Relaxed structures: P42/nmc HfO2(001) on F-43m CdS(100)

5 cells of HfO2(001) on 4 of CdS(100), with [2-10] along [01-1]; the film is strained by +4.0% and +4.0% in the plane and −1.5% along its normal. The learned potential PET-MAD placed the film on the substrate, for up to three pairs of terminations. DFT then relaxed up to 6 Å on each side of the interface, with the rest of the substrate held and the rest of the film rigid, and the same atoms of each slab alone.

The interface (32 Cd, 35 Hf, 70 O and 32 S atoms), relaxed in r2SCAN+rVV10:
169
Lattice="0 8.2902 0 -8.2902 0 0 0 0 56" pbc="T T F"
S -6.318 4.136 7.178
S -2.173 8.281 7.178
Cd -2.044 1.603 8.925
Cd -6.193 2.537 8.937
Cd -6.189 5.748 8.925
Cd -2.048 6.682 8.937
S -8.282 2.068 10.34
S -4.129 2.076 10.336
S -8.274 6.221 10.336
S -4.137 6.213 10.34
Cd -4.167 0.001 11.808
Cd -4.126 4.144 11.813
Cd -0.021 4.146 11.808
Cd -8.271 8.289 11.813
S -6.218 0 13.266
S -2.072 0 13.266
S -6.218 4.145 13.266
S -2.072 4.145 13.266
Cd -6.218 2.072 14.732
Cd -2.072 2.072 14.732
Cd -6.218 6.218 14.732
Cd -2.072 6.218 14.732
S -4.145 2.072 16.197
S 0 2.072 16.197
S -4.145 6.218 16.197
S 0 6.218 16.197
Cd -4.145 0 17.663
Cd 0 0 17.663
Cd -4.145 4.145 17.663
Cd 0 4.145 17.663
S -6.218 0 19.128
S -2.072 0 19.128
S -6.218 4.145 19.128
S -2.072 4.145 19.128
Cd -6.218 2.072 20.594
Cd -2.072 2.072 20.594
Cd -6.218 6.218 20.594
Cd -2.072 6.218 20.594
S -4.145 2.072 22.059
S 0 2.072 22.059
S -4.145 6.218 22.059
S 0 6.218 22.059
Cd -4.145 0 23.525
Cd 0 0 23.525
Cd -4.145 4.145 23.525
Cd 0 4.145 23.525
S -6.218 0 24.99
S -2.072 0 24.99
S -6.218 4.145 24.99
S -2.072 4.145 24.99
Cd -2.15 6.206 26.405
Cd -6.08 2.076 26.481
Cd -2.02 2.097 26.467
Cd -6.278 6.22 26.479
S -4.173 5.661 27.808
S -8.19 2.661 27.862
S -0.13 6.649 27.856
S -4.02 1.67 27.972
Cd -8.205 0.603 29.173
Cd -4.118 7.661 29.226
Cd -0.063 4.763 29.465
Cd -4.081 3.631 29.566
S -6.28 8.016 30.361
S -1.945 4.007 30.886
O -4.629 5.104 31.159
O -0.676 0.508 31.344
O -5.328 2.534 31.292
O -7.44 5.42 31.432
O -3.58 7.773 31.396
Hf -4.816 0.867 32.282
Hf -6.09 4.136 32.264
Hf -7.904 7.192 32.287
Hf -1.226 2.061 32.36
Hf -3.377 6.033 32.457
O -7.873 3.074 32.977
O -1.426 6.606 33.035
O -3.05 1.649 33.138
O -6.44 0.083 33.27
O -5.024 5.319 33.577
O -5.549 2.728 33.946
O -2.59 4.554 33.989
O -4.019 7.646 33.959
O -0.735 1.07 34.116
O -7.46 6.165 34.078
Hf -7.339 2.136 34.841
Hf -2.523 0.528 34.943
Hf -0.91 5.493 34.882
Hf -5.766 7.077 34.923
Hf -4.181 3.887 35.016
O -0.121 3.685 35.696
O -3.504 2.082 35.837
O -1.866 7.034 35.799
O -6.793 0.366 35.857
O -5.262 5.336 36.016
O -6.211 2.757 36.594
O -2.89 4.452 36.628
O -8.009 6.024 36.644
O -4.535 7.748 36.589
O -1.335 1.082 36.654
Hf -5.681 0.97 37.575
Hf -2.365 2.628 37.575
Hf -7.339 4.286 37.575
Hf -4.023 5.944 37.575
Hf -0.707 7.602 37.575
O -7.338 0.139 38.573
O -4.022 1.797 38.573
O -0.706 3.454 38.573
O -5.68 5.113 38.573
O -2.364 6.771 38.573
O -1.533 0.968 39.117
O -6.507 2.626 39.117
O -3.191 4.284 39.117
O -8.165 5.942 39.117
O -4.849 7.6 39.117
Hf -3.193 0.14 40.115
Hf -8.167 1.798 40.115
Hf -4.851 3.456 40.115
Hf -1.535 5.114 40.115
Hf -6.509 6.772 40.115
O -7.334 0.142 41.111
O -4.018 1.8 41.111
O -0.702 3.458 41.111
O -5.676 5.116 41.111
O -2.36 6.774 41.111
O -1.533 0.97 41.657
O -6.507 2.628 41.657
O -3.191 4.286 41.657
O -8.165 5.944 41.657
O -4.849 7.603 41.657
Hf -5.681 0.97 42.652
Hf -2.365 2.628 42.652
Hf -7.339 4.286 42.652
Hf -4.023 5.944 42.652
Hf -0.707 7.602 42.652
O -3.866 1.492 43.573
O -0.55 3.15 43.573
O -5.524 4.808 43.573
O -2.208 6.466 43.573
O -7.182 8.124 43.573
O -1.195 0.32 44.492
O -6.169 1.978 44.492
O -2.853 3.636 44.492
O -7.827 5.294 44.492
O -4.511 6.952 44.492
Hf -7.731 0.896 45.358
Hf -4.415 2.554 45.358
Hf -1.099 4.212 45.358
Hf -6.073 5.87 45.358
Hf -2.757 7.529 45.358
O -3.361 1.045 46.186
O -0.044 2.703 46.186
O -5.019 4.361 46.186
O -1.702 6.019 46.186
O -6.677 7.677 46.186
O -0.386 0.449 47.285
O -5.36 2.107 47.285
O -2.044 3.765 47.285
O -7.018 5.423 47.285
O -3.702 7.081 47.285
Hf -4.285 0.572 48.074
Hf -0.969 2.23 48.074
Hf -5.943 3.888 48.074
Hf -2.627 5.546 48.074
Hf -7.601 7.204 48.074
O -2.675 1.378 48.896
O -7.649 3.036 48.896
O -4.333 4.694 48.896
O -1.017 6.352 48.896
O -5.991 8.01 48.896

The strained slab of P42/nmc HfO2(001) alone (35 Hf and 70 O atoms), relaxed in r2SCAN+rVV10:
105
Lattice="0 8.2902 0 -8.2902 0 0 0 0 30.72" pbc="T T F"
O -4.053 0.893 6.596
O -0.737 2.55 6.597
O -5.711 4.209 6.595
O -2.395 5.866 6.596
O -7.369 7.524 6.596
Hf -8.227 0.951 7.413
Hf -4.912 2.609 7.412
Hf -1.595 4.267 7.413
Hf -6.569 5.925 7.413
Hf -3.253 7.583 7.413
O -6.442 1.524 8.2
O -3.127 3.182 8.2
O -8.1 4.84 8.2
O -4.784 6.498 8.2
O -1.468 8.156 8.2
O -3.712 0.19 9.303
O -0.396 1.847 9.304
O -5.371 3.507 9.303
O -2.054 5.163 9.304
O -7.029 6.822 9.303
Hf -1.905 0.788 10.127
Hf -6.879 2.447 10.127
Hf -3.563 4.104 10.127
Hf -0.247 5.763 10.127
Hf -5.221 7.421 10.127
O -6.298 0.694 10.992
O -2.983 2.351 10.992
O -7.957 4.01 10.992
O -4.641 5.668 10.992
O -1.325 7.325 10.992
O -0.829 1.344 11.903
O -5.803 3.003 11.902
O -2.488 4.66 11.903
O -7.461 6.319 11.903
O -4.145 7.977 11.903
Hf -5.283 1.192 12.822
Hf -1.967 2.85 12.822
Hf -6.941 4.508 12.822
Hf -3.625 6.166 12.822
Hf -0.309 7.824 12.822
O -6.94 0.36 13.819
O -3.624 2.018 13.819
O -0.308 3.676 13.819
O -5.282 5.334 13.819
O -1.966 6.992 13.819
O -1.135 1.19 14.363
O -6.109 2.848 14.363
O -2.793 4.506 14.363
O -7.767 6.164 14.363
O -4.451 7.822 14.363
Hf -2.795 0.362 15.361
Hf -7.769 2.02 15.361
Hf -4.453 3.678 15.361
Hf -1.137 5.336 15.361
Hf -6.112 6.994 15.361
O -6.936 0.364 16.357
O -3.62 2.022 16.357
O -0.304 3.68 16.357
O -5.278 5.338 16.357
O -1.962 6.996 16.357
O -1.135 1.192 16.903
O -6.109 2.85 16.903
O -2.793 4.508 16.903
O -7.767 6.166 16.903
O -4.451 7.824 16.903
Hf -5.283 1.192 17.898
Hf -1.967 2.85 17.898
Hf -6.941 4.508 17.898
Hf -3.625 6.166 17.898
Hf -0.309 7.824 17.898
O -6.785 0.055 18.82
O -3.469 1.713 18.82
O -0.152 3.371 18.82
O -5.127 5.029 18.82
O -1.811 6.687 18.82
O -0.797 0.541 19.738
O -5.771 2.199 19.738
O -2.455 3.857 19.738
O -7.429 5.515 19.738
O -4.113 7.173 19.738
Hf -7.334 1.118 20.604
Hf -4.018 2.776 20.604
Hf -0.702 4.434 20.604
Hf -5.676 6.092 20.604
Hf -2.36 7.75 20.604
O -2.963 1.266 21.432
O -7.937 2.924 21.432
O -4.621 4.582 21.432
O -1.305 6.24 21.432
O -6.279 7.899 21.432
O -8.279 0.67 22.531
O -4.963 2.328 22.531
O -1.647 3.986 22.531
O -6.621 5.644 22.531
O -3.305 7.303 22.531
Hf -3.887 0.793 23.32
Hf -0.571 2.451 23.32
Hf -5.545 4.109 23.32
Hf -2.229 5.767 23.32
Hf -7.203 7.425 23.32
O -2.277 1.599 24.142
O -7.252 3.257 24.142
O -3.936 4.915 24.142
O -0.62 6.573 24.142
O -5.594 8.231 24.142

The interface (32 Cd, 35 Hf, 70 O and 32 S atoms), relaxed in r2SCAN+rVV10:
169
Lattice="0 8.2902 0 -8.2902 0 0 0 0 53.76" pbc="T T F"
Cd -4.143 4.137 6.63
Cd -8.288 8.282 6.63
S -6.468 4.144 6.834
S -1.817 4.143 6.831
S -5.963 8.288 6.831
S -2.323 8.289 6.834
Cd -6.217 2.069 8.321
Cd -2.072 2.071 8.324
Cd -6.217 6.216 8.324
Cd -2.072 6.214 8.321
S -4.145 2.085 9.806
S 0.001 2.061 9.807
S -4.144 6.206 9.807
S 0 6.23 9.806
Cd -4.145 0 11.256
Cd 0 0 11.256
Cd -4.145 4.145 11.256
Cd 0 4.145 11.256
S -6.218 0 12.722
S -2.072 0 12.722
S -6.218 4.145 12.722
S -2.072 4.145 12.722
Cd -6.218 2.072 14.187
Cd -2.072 2.072 14.187
Cd -6.218 6.218 14.187
Cd -2.072 6.218 14.187
S -4.145 2.072 15.653
S 0 2.072 15.653
S -4.145 6.218 15.653
S 0 6.218 15.653
Cd -4.145 0 17.118
Cd 0 0 17.118
Cd -4.145 4.145 17.118
Cd 0 4.145 17.118
S -6.218 0 18.584
S -2.072 0 18.584
S -6.218 4.145 18.584
S -2.072 4.145 18.584
Cd -6.218 2.072 20.049
Cd -2.072 2.072 20.049
Cd -6.218 6.218 20.049
Cd -2.072 6.218 20.049
S -4.145 2.072 21.515
S 0 2.072 21.515
S -4.145 6.218 21.515
S 0 6.218 21.515
Cd -4.145 0 22.98
Cd 0 0 22.98
Cd -4.145 4.145 22.98
Cd 0 4.145 22.98
S -2.089 0.165 24.383
S -2.057 4.171 24.396
S -6.237 4.077 24.526
S -6.205 8.251 24.46
Cd -1.998 6.351 25.674
Cd -2.31 2.178 25.97
Cd -6.047 6.203 25.983
Cd -6.379 1.957 26.068
S -3.878 5.477 27.25
S -8.262 6.971 27.271
S -4.261 1.786 27.479
S -0.253 2.232 27.456
Cd -0.275 4.598 27.45
Cd -3.623 7.801 27.981
O -1.964 0.071 29.507
O -6.623 1.813 29.633
O -5.064 6.94 29.576
O -3.238 3.58 29.686
O -0.132 4.997 29.687
Hf -4.232 5.221 30.278
Hf -0.926 6.853 30.295
Hf -2.615 1.895 30.383
Hf -5.919 0.239 30.475
Hf -7.558 3.397 30.46
O -5.762 4.152 31.1
O -2.472 5.824 31.101
O -4.124 0.808 31.226
O -0.806 2.303 31.225
O -7.472 7.403 31.167
O -4.69 6.107 32.226
O -1.402 7.753 32.217
O -6.395 1.11 32.338
O -3.049 2.761 32.298
O -7.966 4.288 32.329
Hf -7.909 0.007 33.114
Hf -4.545 1.689 33.126
Hf -1.245 3.306 33.131
Hf -6.168 5.019 33.07
Hf -2.884 6.676 33.064
O -2.283 4.931 33.936
O -7.278 6.546 33.949
O -0.679 1.561 34.004
O -5.607 3.269 33.962
O -3.958 8.223 33.976
O -6.793 0.569 34.878
O -3.45 2.252 34.877
O -0.178 3.881 34.891
O -5.106 5.568 34.859
O -1.778 7.231 34.853
Hf -2.936 0.433 35.79
Hf -7.91 2.091 35.79
Hf -4.594 3.749 35.79
Hf -1.278 5.407 35.79
Hf -6.252 7.065 35.79
O -1.276 1.259 36.787
O -6.25 2.917 36.787
O -2.934 4.575 36.787
O -7.908 6.233 36.787
O -4.592 7.891 36.787
O -7.078 0.431 37.331
O -3.761 2.089 37.331
O -0.445 3.747 37.331
O -5.42 5.405 37.331
O -2.103 7.063 37.331
Hf -5.422 1.261 38.329
Hf -2.106 2.919 38.329
Hf -7.08 4.577 38.329
Hf -3.764 6.235 38.329
Hf -0.448 7.893 38.329
O -1.272 1.263 39.325
O -6.247 2.921 39.325
O -2.93 4.579 39.325
O -7.904 6.237 39.325
O -4.588 7.895 39.325
O -7.077 0.433 39.871
O -3.761 2.091 39.871
O -0.445 3.749 39.871
O -5.42 5.407 39.871
O -2.103 7.065 39.871
Hf -2.936 0.433 40.867
Hf -7.91 2.091 40.867
Hf -4.594 3.749 40.867
Hf -1.278 5.407 40.867
Hf -6.252 7.065 40.867
O -1.121 0.954 41.788
O -6.095 2.612 41.788
O -2.779 4.27 41.788
O -7.753 5.928 41.788
O -4.437 7.586 41.788
O -3.423 1.44 42.706
O -0.107 3.098 42.706
O -5.081 4.756 42.706
O -1.765 6.414 42.706
O -6.739 8.072 42.706
Hf -4.986 0.359 43.572
Hf -1.67 2.017 43.572
Hf -6.644 3.675 43.572
Hf -3.328 5.333 43.572
Hf -0.012 6.991 43.572
O -0.615 0.507 44.4
O -5.589 2.165 44.4
O -2.273 3.823 44.4
O -7.247 5.481 44.4
O -3.931 7.139 44.4
O -2.615 1.569 45.499
O -7.589 3.227 45.499
O -4.273 4.885 45.499
O -0.957 6.543 45.499
O -5.931 8.201 45.499
Hf -1.539 0.034 46.288
Hf -6.513 1.692 46.288
Hf -3.197 3.35 46.288
Hf -8.172 5.008 46.288
Hf -4.856 6.666 46.288
O -8.22 0.84 47.111
O -4.904 2.498 47.111
O -1.588 4.156 47.111
O -6.562 5.814 47.111
O -3.246 7.472 47.111
